Relaxed structures: amorphous SiO2/HfO2 with an oxide layer of 50% Be and 50% Sc

Each slab has the added oxide between SiO2 below and HfO2 above. Learned potentials melted, quenched and relaxed it. DFT then relaxed only its middle, for up to 12 steps.

A slab (Be4Hf24O106Sc4Si24), relaxed in r2SCAN:
162
Lattice="10.5 0 0 0 10.5 0 0 0 28" pbc="T T F"
O 0.8 4.905 5.186
O 2.121 7.28 5.17
O 0.813 2.128 5.532
O 10.127 7.461 5.541
O 3.674 9.359 5.476
O 4.831 1.484 5.58
O 3.021 3.514 5.647
Si 0.868 6.426 5.754
O 6.137 9.443 5.811
Si 1.425 3.586 5.935
O 0.05 10.174 5.945
Si 3.241 7.932 6.142
Si 4.831 10.38 6.054
Si 4.372 2.923 6.336
O 5.405 4.219 6.32
O 4.287 6.705 6.327
Si 9.913 8.779 6.495
O 6.742 6.724 6.563
Si 0.687 0.964 6.682
O 8.355 8.876 6.725
Si 6.857 8.357 6.807
Si 5.452 5.758 6.934
O 2.126 0.716 7.424
O 1.055 6.288 7.373
O 1.073 3.748 7.51
O 4.603 10.493 7.646
O 2.691 8.242 7.66
O 10.264 1.556 7.905
O 4.023 2.496 7.879
O 0.096 8.623 7.957
Si 3.498 0.993 8.277
Si 1.317 7.613 8.263
O 6.269 8.581 8.293
O 5.309 5.519 8.54
Si 0.381 2.865 8.665
O 9.782 3.713 9.56
O 1.476 2.268 9.655
O 3.426 0.511 9.833
O 1.528 7.278 9.836
Si 6.596 8.501 9.85
Si 5.81 5.636 10.103
O 6.808 6.936 10.209
O 7.914 9.35 10.215
O 6.517 4.242 10.432
O 9.831 6.157 10.621
O 5.319 9.155 10.592
Sc 1.224 0.701 10.74
O 10.463 8.967 10.726
O 5.829 1.286 10.77
Si 4.721 0.139 10.89
O 9.607 0.861 10.869
Sc 7.389 2.609 10.919
Si 9.911 4.56 10.984
Si 0.349 7.388 10.961
Si 9.123 9.852 11.169
O 4.68 5.993 11.269
O 0.859 4.254 11.717
O 8.78 4.036 11.991
O 3.775 10.409 12.188
O 1.716 1.695 12.257
O 0.641 7.215 12.531
O 8.878 9.474 12.697
O 7.417 2.166 12.839
Si 1.22 3.104 12.787
Si 4.795 6.568 12.8
O 6.373 6.972 13.101
O 3.919 7.897 13.097
O 6.26 10.292 13.345
Si 3.369 9.401 13.423
O 1.78 9.47 13.533
Be 7.495 6.009 13.565
Sc 7.393 8.754 13.712
Si 6.548 1.26 13.848
O 0.002 2.746 13.834
O 2.336 3.458 13.949
O 4.374 5.402 13.869
O 8.805 6.773 13.92
Si 10.433 7.061 13.979
O 5.132 2.106 14.121
Sc 8.579 3.154 14.175
O 7.108 4.661 14.227
Be 4.052 1.085 14.587
Be 0.741 9.615 14.619
O 0.713 5.861 14.716
O 4.007 10.099 14.75
Hf 4.054 3.851 15.001
O 10.445 8.314 15.032
O 7.558 1.375 15.137
O 0.531 0.449 15.459
Hf 1.293 2.341 15.53
O 7.766 9.128 15.601
O 3.36 1.831 15.75
Si 6.929 4.846 15.866
O 6.994 6.415 16.124
O 0.023 3.596 16.31
O 8.059 3.783 16.3
O 5.51 4.21 16.442
O 2.616 4.199 16.532
Hf 0.918 5.516 16.639
Hf 8.646 7.524 16.581
Hf 7.594 0.248 16.978
O 5.731 9.659 17.004
O 2.421 9.843 17.12
O 9.529 5.812 17.166
Hf 4.16 0.421 17.287
Hf 0.379 0.167 17.516
O 6.164 1.605 17.503
O 1.424 1.887 17.624
O 1.456 7.105 17.602
O 9.347 9.265 17.556
O 9.186 1.522 17.691
Hf 9.275 3.608 18.011
O 4.223 7.338 18.356
O 7.716 7.577 18.398
O 3.963 2.024 18.524
Hf 5.701 3.297 18.492
Hf 2.476 3.384 18.549
Hf 2.528 8.403 18.549
Hf 5.821 8.386 18.572
O 0.638 4.375 18.788
O 7.508 4.2 18.871
O 4.12 4.515 18.98
Be 8.641 8.79 18.969
O 4.182 9.838 19.035
O 7.496 9.949 19.036
O 0.844 9.715 19.125
O 9.335 3.349 20.624
O 2.336 3.352 20.62
O 5.833 3.354 20.622
O 2.335 8.601 20.636
O 5.834 8.602 20.636
O 9.334 8.598 20.634
O 2.336 0.627 20.823
O 5.838 0.627 20.825
O 9.336 0.621 20.828
O 2.335 5.879 20.82
O 5.84 5.879 20.825
O 9.337 5.877 20.821
Hf 0.586 4.764 21.105
Hf 4.086 4.767 21.105
Hf 7.588 4.764 21.109
Hf 0.587 10.012 21.119
Hf 4.086 10.014 21.119
Hf 7.585 10.012 21.121
Hf 2.337 2.103 22.205
Hf 5.837 2.102 22.206
Hf 9.337 2.098 22.207
Hf 2.337 7.345 22.215
Hf 5.838 7.347 22.216
Hf 9.338 7.345 22.215
O 0.587 0.954 22.637
O 4.087 0.956 22.636
O 7.587 0.953 22.641
O 0.589 3.393 22.576
O 4.083 3.395 22.576
O 7.582 3.391 22.578
O 0.586 6.198 22.636
O 4.086 6.2 22.635
O 7.592 6.198 22.639
O 0.587 8.64 22.591
O 4.085 8.64 22.591
O 7.582 8.639 22.592

A slab (Be4Hf24O106Sc4Si24), relaxed in r2SCAN:
162
Lattice="10.5 0 0 0 10.5 0 0 0 28" pbc="T T F"
O 8.537 1.519 5.184
O 7.627 9.33 5.22
O 7.318 6.586 5.286
O 9.685 7.836 5.416
O 0.241 3.421 5.527
O 8.149 4.062 5.459
O 1.026 5.926 5.69
Si 9.214 2.897 5.843
O 5.529 4.662 5.831
Si 7.677 0.293 5.915
Si 8.112 7.9 5.851
Si 7.079 5.138 6.021
O 2.837 4.144 6.078
O 6.146 0.677 6.348
Si 1.261 4.443 6.328
Si 0.442 7.311 6.269
O 1.574 8.473 6.535
Si 4.309 4.074 6.757
O 4.557 2.524 7.069
O 8.451 0.153 7.333
O 9.367 2.627 7.441
O 7.882 7.853 7.471
O 7.405 5.312 7.612
Si 5.653 1.527 7.668
O 10.353 6.924 7.72
O 3.285 7.091 7.833
O 0.984 4.418 7.948
Si 2.449 8.462 7.918
Si 8.473 1.536 8.201
O 4.376 4.827 8.191
O 7.002 2.208 8.271
O 3.362 9.729 8.266
Si 7.291 6.694 8.461
O 5.745 7.101 8.609
O 2.317 1.891 8.73
Si 4.351 6.326 8.767
O 4.928 0.938 8.955
Si 3.35 0.638 9.12
Si 1.485 3.291 9.164
Si 0.036 7.6 9.192
O 1.493 8.275 9.22
O 9.509 8.829 9.478
O 8.897 0.958 9.619
O 0.094 2.837 9.858
O 7.867 6.695 9.934
O 3.963 6.443 10.343
Si 9.514 10.17 10.345
O 10.352 6.486 10.36
O 2.311 3.904 10.463
O 3.213 0.261 10.666
O 8.651 4.37 10.674
O 0.541 0.011 10.787
Si 8.906 5.953 10.899
Si 9.75 3.305 11.157
O 4.521 8.661 11.711
O 8.675 10.006 11.735
Si 4.499 7.023 11.786
O 9.126 2.113 11.999
Si 1.846 3.585 12.026
Si 3.762 10.037 12.016
O 0.289 4.136 12.121
O 5.96 6.345 12.074
Si 1.224 0.462 12.19
O 1.737 1.962 12.173
O 8.69 6.25 12.487
O 2.279 9.838 12.738
O 4.622 0.596 12.83
Si 8.96 0.736 12.818
Be 7.19 6.27 13.038
O 3.646 6.535 13.065
O 0.008 0.27 13.292
O 2.655 4.095 13.288
O 5.37 3.127 13.357
O 0.642 6.715 13.44
Be 9.998 5.668 13.533
Sc 5.009 5.037 13.709
Sc 10.449 8.552 13.739
O 7.986 0.812 14.001
Si 4.853 1.745 13.983
O 6.715 5.8 14.401
Be 3.071 3.543 14.692
O 9.692 4.835 14.733
O 8.83 8.62 14.723
Sc 2.187 6.582 14.828
O 3.551 2.111 14.926
O 5.709 0.961 15.112
Sc 7.238 9.978 15.257
O 3.707 4.829 15.415
O 6.257 8.22 15.423
O 0.767 8.288 15.472
Be 6.831 6.742 15.637
O 3.302 8.069 15.578
O 0.838 0.209 16.492
O 8.324 6.62 16.547
Hf 9.768 4.663 16.631
O 1.038 5.945 16.584
Hf 9.498 8.274 16.714
O 8.671 2.899 16.807
O 0.688 3.124 16.832
O 8.713 10.161 16.833
O 5.974 3.16 16.894
O 5.748 6.346 16.938
Hf 1.997 9.181 16.869
Hf 4.864 1.329 16.99
Hf 4.893 8.412 16.973
O 6.174 10.117 17.052
O 3.691 10.204 17.146
Hf 10.002 1.403 17.316
Hf 4.614 4.58 17.337
O 3.533 2.695 17.659
O 3.182 7.745 18.045
O 0.577 8.245 18.16
Hf 7.347 3.059 18.432
O 8.375 4.859 18.39
Hf 1.793 3.215 18.515
O 3.061 4.976 18.503
Hf 1.715 6.477 18.465
Hf 7.213 6.514 18.47
O 8.402 8.25 18.533
Hf 7.413 10.073 18.596
O 8.458 1.315 18.784
O 5.859 1.37 18.855
O 0.637 1.566 18.95
O 5.859 8.295 18.863
O 0.512 4.819 18.963
O 5.869 4.8 18.967
O 1.743 3.096 20.605
O 6.99 3.101 20.584
O 1.741 6.601 20.608
O 6.989 6.605 20.587
O 1.743 10.103 20.606
O 6.988 10.112 20.583
O 4.461 3.103 20.788
O 9.716 3.098 20.792
O 4.459 6.605 20.784
O 9.716 6.602 20.795
O 4.459 10.104 20.786
O 9.715 10.101 20.79
Hf 0.333 1.35 21.087
Hf 5.578 1.355 21.067
Hf 0.33 4.85 21.089
Hf 5.577 4.855 21.068
Hf 0.331 8.352 21.089
Hf 5.576 8.356 21.065
Hf 2.997 3.101 22.187
Hf 8.238 3.099 22.173
Hf 2.998 6.602 22.187
Hf 8.239 6.603 22.174
Hf 2.998 10.102 22.188
Hf 8.239 10.103 22.171
O 6.946 1.359 22.543
O 6.945 4.856 22.541
O 6.946 8.361 22.537
O 9.388 1.349 22.606
O 1.702 1.354 22.564
O 4.147 1.351 22.604
O 9.385 4.849 22.605
O 1.701 4.852 22.564
O 4.145 4.854 22.602
O 1.702 8.354 22.564
O 4.146 8.352 22.603
O 9.386 8.353 22.607

A slab (Be4Hf24O106Sc4Si24), relaxed in r2SCAN:
162
Lattice="10.5 0 0 0 10.5 0 0 0 28" pbc="T T F"
O 0.289 7.352 5.203
O 8.168 8.371 5.201
O 5.524 9.154 5.332
O 7.539 0.433 5.361
O 8.546 5.795 5.41
O 2.95 8.216 5.408
O 7.878 3.098 5.737
Si 9.219 7.242 5.736
Si 7.068 9.426 5.803
O 3.415 0.221 6.063
O 9.895 1.526 6.13
O 10.325 4.081 6.108
Si 1.636 7.568 6.129
Si 4.06 9.236 6.062
Si 8.265 1.59 6.238
Si 8.732 4.411 6.229
O 1.94 2.366 6.256
Si 0.412 2.685 6.673
O 2.099 6.208 6.902
Si 2.875 1.327 7.107
O 1.203 8.597 7.319
O 9.375 7.399 7.353
O 7.112 9.356 7.435
O 4.313 8.902 7.613
O 7.849 1.303 7.817
O 4.19 2.051 7.753
O 8.316 4.594 7.773
Si 10.303 8.498 8.116
O 9.588 9.929 8.067
O 1.874 0.763 8.297
O 0.317 2.795 8.302
O 5.764 4.244 8.302
O 3.12 4.274 8.327
Si 2.657 5.803 8.376
Si 8.041 10.284 8.402
Si 4.426 3.384 8.655
O 3.954 6.67 8.832
Si 7.218 4.477 8.966
Si 4.129 8.233 9.077
Si 1.103 1.779 9.294
O 1.628 6.177 9.584
O 0.079 8.189 9.667
O 7.527 3.173 9.882
O 2.766 8.613 9.896
O 7.537 10.169 9.906
O 5.493 8.402 9.951
O 7.19 5.705 10.1
O 4.698 2.88 10.175
O 2.173 2.534 10.254
Si 1.481 7.656 10.31
O 0.467 0.979 10.548
Si 6.248 9.603 10.714
O 5.069 0.211 10.779
Si 4.742 1.715 11.289
Si 7.429 2.859 11.438
Si 1.671 1.652 11.625
Si 7.134 5.886 11.724
O 8.822 2.224 11.877
O 1.32 7.626 11.899
O 6.164 2.058 12.038
O 6.935 9.136 12.114
O 3.381 1.598 12.184
O 7.285 4.3 12.286
O 8.408 6.83 12.294
O 0.916 2.902 12.454
O 5.89 6.407 12.587
O 1.405 0.437 12.77
Be 0.339 8.151 12.925
Si 8.127 8.399 12.949
O 9.583 9.152 12.94
Si 9.926 2.689 12.973
O 9.308 4.023 13.645
Be 0.129 0.111 13.679
Be 7.739 3.939 13.888
O 9.841 1.514 14.108
Sc 2.883 0.641 14.24
O 0.424 7.314 14.232
O 7.565 8.038 14.436
Sc 9.561 5.9 14.47
O 4.526 1.962 14.587
Sc 5.978 6.605 14.562
O 7.387 2.458 14.665
Sc 2.12 6.352 14.699
O 7.453 5.157 14.831
O 3.967 9.659 14.803
O 0.813 4.924 14.925
O 0.861 10.102 14.933
O 4.098 5.725 14.961
Be 8.932 1.919 15.337
Si 5.909 2.097 15.304
O 6.098 0.837 16.414
O 9.352 3.255 16.445
O 5.794 3.354 16.432
O 8.997 0.759 16.454
O 2.539 0.664 16.601
O 2.429 3.417 16.647
O 9.369 5.848 16.594
O 2.358 8.52 16.634
O 2.264 5.914 16.717
O 5.963 5.903 16.736
O 5.908 8.662 16.652
O 9.398 8.682 16.715
Hf 4.063 4.686 16.797
Hf 0.701 9.711 16.802
Hf 4.065 9.676 16.761
Hf 0.647 4.46 16.917
Hf 7.638 4.589 16.91
Hf 7.657 9.682 16.958
Hf 9.354 1.878 18.144
Hf 2.446 1.956 18.124
Hf 5.832 1.92 18.244
Hf 2.362 7.211 18.248
Hf 5.867 7.241 18.227
Hf 9.422 7.181 18.194
O 0.602 2.961 18.333
O 7.587 3.019 18.294
O 4.191 3.066 18.366
O 4.117 8.276 18.397
O 0.542 0.478 18.477
O 4.252 0.492 18.548
O 0.638 8.244 18.465
O 7.647 8.262 18.451
O 7.6 0.43 18.614
O 0.571 5.69 18.615
O 4.108 5.74 18.567
O 7.699 5.714 18.614
O 2.383 1.597 20.284
O 5.879 1.593 20.282
O 9.382 1.591 20.282
O 2.375 6.845 20.278
O 5.882 6.842 20.28
O 9.384 6.842 20.28
O 2.381 4.318 20.473
O 5.882 4.317 20.474
O 9.382 4.314 20.469
O 2.382 9.57 20.475
O 5.881 9.567 20.472
O 9.382 9.566 20.471
Hf 0.633 0.186 20.765
Hf 4.133 0.187 20.766
Hf 7.632 0.184 20.764
Hf 0.631 5.436 20.762
Hf 4.131 5.434 20.761
Hf 7.633 5.433 20.762
Hf 5.881 2.849 21.865
Hf 9.382 2.85 21.864
Hf 2.381 2.851 21.866
Hf 2.38 8.099 21.862
Hf 5.881 8.099 21.862
Hf 9.382 8.098 21.863
O 0.632 1.559 22.238
O 4.132 1.56 22.239
O 7.631 1.558 22.234
O 0.631 6.808 22.236
O 4.128 6.809 22.229
O 7.633 6.808 22.232
O 0.629 4 22.291
O 4.131 4.001 22.291
O 7.633 4 22.292
O 0.63 9.25 22.292
O 4.132 9.249 22.291
O 7.631 9.249 22.291

A slab (Be4Hf24O106Sc4Si24), relaxed in r2SCAN:
162
Lattice="10.5 0 0 0 10.5 0 0 0 28" pbc="T T F"
O 8.62 4.161 5.148
O 5.714 4.137 5.34
O 0.747 5.16 5.306
O 2.702 7.331 5.433
O 5.277 7.773 5.62
O 3.892 2.138 5.768
Si 7.195 4.681 5.818
O 7.341 6.293 5.757
O 3.81 9.864 5.945
Si 10.064 4.243 5.967
Si 2.022 5.938 6.023
O 3.202 4.806 6.056
Si 4.367 3.67 6.191
Si 3.845 8.242 6.188
O 0.061 2.708 6.317
O 7.486 8.92 6.406
Si 6.628 7.547 6.473
O 9.301 0.423 6.586
Si 3.911 0.792 6.726
Si 8.727 9.537 7.237
O 9.757 8.275 7.319
Si 9.943 1.676 7.441
O 7.202 4.192 7.356
O 9.688 4.899 7.419
O 1.394 6.51 7.405
O 2.667 0.768 7.736
O 5.21 1.019 7.722
O 4.679 3.568 7.78
O 3.847 7.892 7.791
O 6.277 7.185 8.04
Si 0.535 7.675 8.126
Si 8.517 4.153 8.276
O 8.979 2.593 8.392
O 1.433 8.998 8.369
O 0.371 0.977 8.572
Si 5.148 2.332 8.708
O 8.257 10.079 8.688
Si 1.675 0.043 8.773
Si 4.896 7.31 8.898
O 8.241 5.123 9.496
O 0.085 7.024 9.54
O 4.249 5.983 9.575
O 3.815 2.314 9.688
O 6.344 2.494 9.801
O 2.307 0.059 10.231
O 5.107 8.351 10.158
Si 8.556 9.953 10.271
O 10.116 10.222 10.729
O 7.659 0.588 10.911
Si 3.618 5.673 11.05
Si 0.478 6.448 10.983
Si 3.155 2.757 11.104
Si 8.383 4.848 11.065
O 2.032 6.052 11.088
O 8.285 8.533 11.059
Si 7.167 2.104 11.193
O 8.359 3.242 11.188
O 1.576 2.959 11.268
O 10.017 5.158 11.404
O 3.897 4.174 11.521
Si 4.737 8.309 11.745
Si 2.756 0.137 11.763
O 7.343 5.733 11.829
O 3.593 1.478 12.078
O 4.398 6.708 12.074
O 0.069 7.55 12.089
O 3.523 9.275 12.104
Si 10.423 0.17 12.269
Si 9.131 8.22 12.435
O 9.799 1.581 12.605
O 1.45 0.074 12.703
O 6.715 1.989 12.724
Sc 0.119 3.43 12.673
O 5.819 8.601 12.885
O 9.525 9.637 13.189
Sc 6.46 6.628 13.326
O 8.329 7.469 13.597
O 8.885 3.635 13.918
Sc 8.207 1.36 13.985
O 1.303 3.593 14.207
O 6.23 4.988 14.359
O 7.308 10.094 14.808
Sc 5.385 9.394 14.901
Be 1.223 2.23 14.971
O 3.615 4.941 15.204
O 10.43 1.446 15.253
Be 5.08 4.522 15.287
Be 2.371 3.93 15.389
Hf 7.722 4.044 15.386
O 6.451 7.632 15.369
O 3.879 8.168 15.379
Hf 8.348 8.455 15.529
O 7.509 2.108 15.693
O 2.558 2.273 15.78
O 9.98 7.324 15.8
Hf 3.427 6.605 16.394
O 5.771 3.939 16.515
O 5.117 0.403 16.596
O 1.638 4.842 16.783
O 8.861 4.833 16.876
Be 6.343 7.155 16.891
O 8.914 9.963 16.887
O 1.649 10.179 16.944
Hf 10.457 0.892 17.132
Hf 3.257 1.056 17.323
Hf 0.087 6.214 17.274
Hf 6.959 1.09 17.432
O 5.124 6.374 17.373
O 7.66 7.729 17.448
O 1.973 7.335 17.547
O 8.952 1.998 17.92
O 1.281 2.035 18.127
O 3.759 2.753 18.276
Hf 5.252 4.265 18.442
O 6.648 2.643 18.565
Hf 1.929 3.822 18.599
Hf 1.613 9.026 18.613
Hf 8.538 3.796 18.664
O 10.278 7.639 18.671
Hf 8.696 8.942 18.691
O 10.468 4.779 18.977
O 10.426 10.196 19.037
O 3.195 10.29 18.987
O 7.177 10.311 18.978
O 3.448 5.125 19.067
O 7.024 5.097 19.089
O 1.703 3.835 20.721
O 5.202 3.841 20.718
O 8.71 3.835 20.721
O 1.706 9.085 20.729
O 5.205 9.089 20.726
O 8.714 9.084 20.729
O 1.702 1.113 20.924
O 5.204 1.115 20.918
O 8.706 1.111 20.923
O 1.705 6.363 20.922
O 5.206 6.367 20.914
O 8.707 6.364 20.918
Hf 3.452 0.001 21.211
Hf 6.954 0.002 21.21
Hf 3.455 5.253 21.202
Hf 6.955 5.254 21.201
Hf 10.456 5.25 21.206
Hf 10.456 10.499 21.215
Hf 1.703 2.59 22.309
Hf 5.203 2.59 22.303
Hf 8.704 2.588 22.307
Hf 1.706 7.836 22.313
Hf 5.207 7.837 22.308
Hf 8.709 7.835 22.312
O 3.454 1.445 22.733
O 6.952 1.444 22.731
O 10.452 1.442 22.737
O 3.453 3.885 22.677
O 6.952 3.884 22.673
O 10.453 3.884 22.682
O 3.459 6.69 22.73
O 6.956 6.691 22.729
O 10.455 6.689 22.734
O 3.454 9.133 22.685
O 6.957 9.133 22.682
O 10.459 9.131 22.691

A slab (Be4Hf24O106Sc4Si24), relaxed in r2SCAN:
162
Lattice="10.5 0 0 0 10.5 0 0 0 28" pbc="T T F"
O 6.755 5.609 5.205
O 3.919 6.022 5.196
O 9.316 6.219 5.213
O 10.026 8.776 5.212
O 8.464 3.611 5.38
O 1.366 6.71 5.378
O 8.96 0.891 5.594
Si 8.218 5.173 5.779
Si 10.4 7.28 5.78
O 2.693 2.35 5.892
O 5.055 3.831 5.947
Si 5.292 5.45 5.879
O 0.951 0.298 6.06
Si 9.948 10.167 6.062
Si 2.692 6.386 6.23
Si 8.991 2.382 6.299
O 4.995 1.237 6.587
Si 4.161 2.634 6.564
O 0.071 2.704 6.571
Si 1.38 1.749 6.658
O 3.12 7.67 7.124
O 5.401 6.365 7.246
O 5.299 9.043 7.198
O 2.547 5.173 7.323
O 8.339 5.241 7.398
O 10.437 7.407 7.411
O 9.418 9.768 7.56
Si 5.199 0.071 7.713
O 8.08 2.36 7.653
Si 4.609 7.704 7.781
O 3.86 3.095 8.086
O 1.715 1.569 8.221
O 6.625 0.3 8.421
Si 9.597 8.398 8.41
O 3.906 0.121 8.691
Si 3.162 4.442 8.651
O 8.208 7.57 8.68
Si 8.342 5.941 8.839
Si 7.408 1.618 8.915
Si 2.602 0.756 9.328
O 4.898 7.604 9.359
O 1.783 4.282 9.508
O 9.684 5.328 9.539
O 4.265 5.143 9.584
O 6.921 5.665 9.657
O 10.111 8.795 9.873
O 1.83 9.929 9.861
O 6.353 2.366 9.986
Si 5.417 6.201 10.046
O 8.468 1.379 10.142
Si 0.467 4.702 10.332
O 3.03 1.678 10.578
Si 0.591 9.664 10.836
O 10.478 3.354 11.1
Si 7.302 1.868 11.251
O 0.139 0.595 11.43
O 0.937 5.899 11.368
O 5.28 6.516 11.617
O 8.995 6.7 12.012
Si 0.331 2.092 12.057
O 0.594 8.562 12.097
O 7.045 0.595 12.201
Si 3.075 1.407 12.191
Si 0.078 6.967 12.208
O 7.623 3.116 12.26
O 2.73 10.367 12.503
O 1.786 2.3 12.708
O 4.379 1.875 12.992
Si 5.085 6.777 13.194
O 9.779 2.092 13.291
Si 8.438 2.93 13.658
O 4.705 8.251 13.693
O 3.977 5.73 13.786
Sc 7.769 0.045 13.888
Hf 8.458 6.265 13.894
O 6.52 6.365 13.869
O 0.152 6.956 13.854
Be 0.171 8.641 13.911
Be 2.563 9.895 13.901
O 9.1 8.985 14.168
O 8.702 4.365 14.332
O 1.278 9.459 14.642
Be 4.887 9.351 14.687
O 7.812 1.919 14.775
Sc 4.794 1.52 14.859
O 5.759 3.328 15.031
O 6.17 10.207 15.002
O 3.573 10.259 15.107
Hf 4.241 4.524 15.278
O 3.187 2.807 15.582
Be 8.832 8.458 15.583
O 8.346 7.017 15.79
Sc 7.066 3.059 16.564
Hf 1.937 9.898 16.553
O 5.544 5.144 16.837
O 8.691 9.353 16.771
O 3.03 5.109 16.85
O 3.154 8.165 16.857
O 0.93 1.265 16.997
O 5.664 1.448 16.985
Sc 1.753 3.235 16.996
O 0.532 5.03 17.032
O 0.618 8.36 17.027
O 6.061 8.424 17.222
Hf 7.025 6.524 17.313
O 8.271 1.661 17.426
Hf 1.815 6.693 17.446
O 8.06 4.621 17.466
Hf 7.079 10.376 17.481
O 3.338 10.36 18.092
Hf 4.428 8.458 18.448
Hf 9.924 1.274 18.49
O 3.127 3.09 18.476
Hf 9.704 5.056 18.51
Hf 9.68 8.592 18.534
Hf 4.426 1.531 18.594
Hf 4.368 4.912 18.564
O 8.52 6.881 18.584
O 0.127 3.176 18.896
O 3.223 6.68 18.887
O 5.661 3.262 19.005
O 5.742 6.586 18.995
O 0.49 6.71 19.027
O 0.533 10.12 19.024
O 5.699 10.24 19.034
O 8.439 10.186 19.007
O 4.549 1.441 20.662
O 9.799 1.446 20.659
O 4.553 4.942 20.662
O 9.802 4.947 20.661
O 4.554 8.447 20.665
O 9.806 8.439 20.662
O 1.824 1.441 20.855
O 7.073 1.442 20.858
O 1.827 4.942 20.857
O 7.077 4.943 20.856
O 1.832 8.441 20.856
O 7.079 8.44 20.858
Hf 0.71 3.192 21.143
Hf 5.959 3.192 21.145
Hf 0.712 6.692 21.146
Hf 5.963 6.691 21.146
Hf 0.712 10.19 21.142
Hf 5.96 10.19 21.147
Hf 3.295 1.44 22.244
Hf 8.544 1.442 22.244
Hf 3.295 4.939 22.246
Hf 8.547 4.942 22.245
Hf 3.298 8.44 22.247
Hf 8.549 8.44 22.246
O 4.586 3.191 22.614
O 9.837 3.194 22.612
O 4.59 6.689 22.615
O 9.84 6.691 22.617
O 4.59 10.192 22.619
O 9.839 10.194 22.61
O 2.146 3.189 22.672
O 7.396 3.193 22.673
O 2.148 6.691 22.675
O 7.399 6.691 22.675
O 2.147 10.189 22.671
O 7.398 10.19 22.672

A slab (Be4Hf24O106Sc4Si24), relaxed in r2SCAN:
162
Lattice="10.5 0 0 0 10.5 0 0 0 28" pbc="T T F"
O 10.09 9.16 5.122
O 9.346 1.275 5.206
O 10.116 6.56 5.191
O 9.196 4.045 5.337
O 2.081 8.043 5.431
Si 0.441 7.893 5.703
O 7.469 5.895 5.872
Si 9.2 10.285 5.898
Si 9.087 5.543 5.983
O 4.703 9.292 6.021
O 7.614 9.796 5.994
Si 9.341 2.633 6.127
O 5.853 1.203 6.188
O 4.55 5.86 6.178
Si 3.198 8.731 6.503
Si 6.062 10.117 6.533
O 5.995 3.833 6.649
Si 6.083 5.442 6.645
O 0.166 2.857 7.029
Si 6.465 2.39 7.131
O 8.076 2.392 7.106
O 2.293 9.936 7.097
O 0.282 7.858 7.345
O 10.027 10.475 7.303
O 1.754 5.787 7.446
Si 3.392 6.002 7.379
O 9.614 5.577 7.559
O 3.493 7.612 7.656
Si 1.002 10.329 7.997
O 6.267 6.156 8.088
O 6.15 9.936 8.15
Si 0.398 6.431 8.155
O 3.85 4.76 8.349
O 1.461 1.271 8.578
O 6.029 2.026 8.649
Si 0.568 2.601 8.571
Si 6.301 0.524 9.338
O 9.681 2.33 9.372
O 0.941 9.569 9.416
O 1.43 3.473 9.618
Si 6.251 6.394 9.707
O 0.522 6.78 9.725
O 7.837 0.488 9.8
Si 4.125 4.499 9.908
O 5.486 7.739 10.219
O 5.593 5.017 10.291
O 3.812 2.979 10.414
O 7.72 6.43 10.352
Si 8.942 1.427 10.487
O 5.388 10.424 10.543
O 3.078 5.512 10.622
Si 2.257 2.666 10.826
Si 0.948 10.3 10.878
O 1.973 1.084 11.132
O 10.002 0.427 11.2
Si 0.542 7.413 11.259
Si 5.247 8.966 11.313
O 8.21 2.364 11.546
O 1.175 8.889 11.705
Si 8.418 6.323 11.807
O 9.528 7.495 11.761
O 9.011 4.839 12.008
Si 2.391 5.209 12.035
O 1.93 3.631 12.123
O 3.86 8.831 12.074
O 1.22 6.282 12.198
O 6.413 8.887 12.487
Si 8.285 3.53 12.674
O 7.563 6.64 13.144
O 6.813 3.859 13.18
O 3.512 5.412 13.188
Be 2.93 9.055 13.294
Be 3.808 6.881 13.731
Si 6.545 7.788 13.694
Be 5.853 2.903 13.8
O 9.22 2.943 13.872
O 2.728 10.461 13.988
O 4.331 2.959 14.101
O 2.601 7.747 14.135
Be 3.434 4.199 14.221
O 5.176 7.192 14.192
O 6.41 1.475 14.314
O 9.77 0.241 14.464
Sc 4.423 0.949 14.737
Hf 8.262 1.302 15.106
O 10.239 5.764 15.096
O 7.285 8.303 15.068
Hf 1.078 0.26 15.245
O 2.286 4.599 15.232
Sc 10.476 3.773 15.338
Sc 1.493 6.72 15.438
O 1.308 2.189 15.493
Sc 8.892 7.113 15.769
O 0.095 8.226 15.974
O 8.787 2.829 16.327
O 4.893 9.976 16.275
O 3.791 1.687 16.436
O 2.299 9.67 16.607
O 7.688 0.116 16.669
Hf 2.687 3.34 16.885
Hf 6.372 8.859 16.96
O 4.333 4.459 17.052
O 8.186 5.53 17.081
O 0.205 0.259 17.152
O 0.75 4.061 17.341
O 1.838 6.924 17.496
O 8.17 8.09 17.521
Hf 3.563 0.145 17.732
O 5.504 7.263 17.87
Hf 0.686 8.787 17.864
Hf 8.11 3.585 18.048
O 2.38 1.851 18.399
O 6.793 2.183 18.357
Hf 4.65 5.616 18.54
Hf 7.851 0.563 18.633
Hf 0.884 5.567 18.655
Hf 8.161 6.547 18.772
O 10.114 7.207 18.778
Hf 0.553 1.205 18.856
O 9.342 2.154 18.892
O 6.254 9.813 18.906
O 2.713 4.782 19.135
O 6.433 4.86 19.081
O 2.247 9.728 19.093
O 9.437 4.789 19.201
O 9.751 9.951 19.194
O 0.885 0.622 20.797
O 4.397 0.617 20.801
O 7.897 0.622 20.799
O 0.88 5.87 20.794
O 4.396 5.867 20.796
O 7.884 5.872 20.797
O 0.885 3.346 20.988
O 4.388 3.341 20.985
O 7.886 3.345 20.99
O 0.891 8.597 20.983
O 4.393 8.594 20.989
O 7.892 8.595 20.994
Hf 2.637 4.46 21.275
Hf 6.137 4.464 21.28
Hf 9.635 4.465 21.278
Hf 2.642 9.713 21.28
Hf 6.144 9.712 21.283
Hf 9.641 9.717 21.281
Hf 0.886 1.88 22.379
Hf 4.389 1.879 22.38
Hf 7.889 1.879 22.38
Hf 0.888 7.13 22.374
Hf 4.391 7.127 22.378
Hf 7.89 7.127 22.381
O 2.639 0.588 22.748
O 2.638 5.837 22.74
O 9.635 5.838 22.75
O 6.145 0.589 22.752
O 9.642 0.589 22.755
O 2.638 3.029 22.805
O 6.135 3.03 22.809
O 9.636 3.031 22.807
O 6.139 5.837 22.753
O 2.639 8.277 22.806
O 6.139 8.279 22.811
O 9.644 8.28 22.807
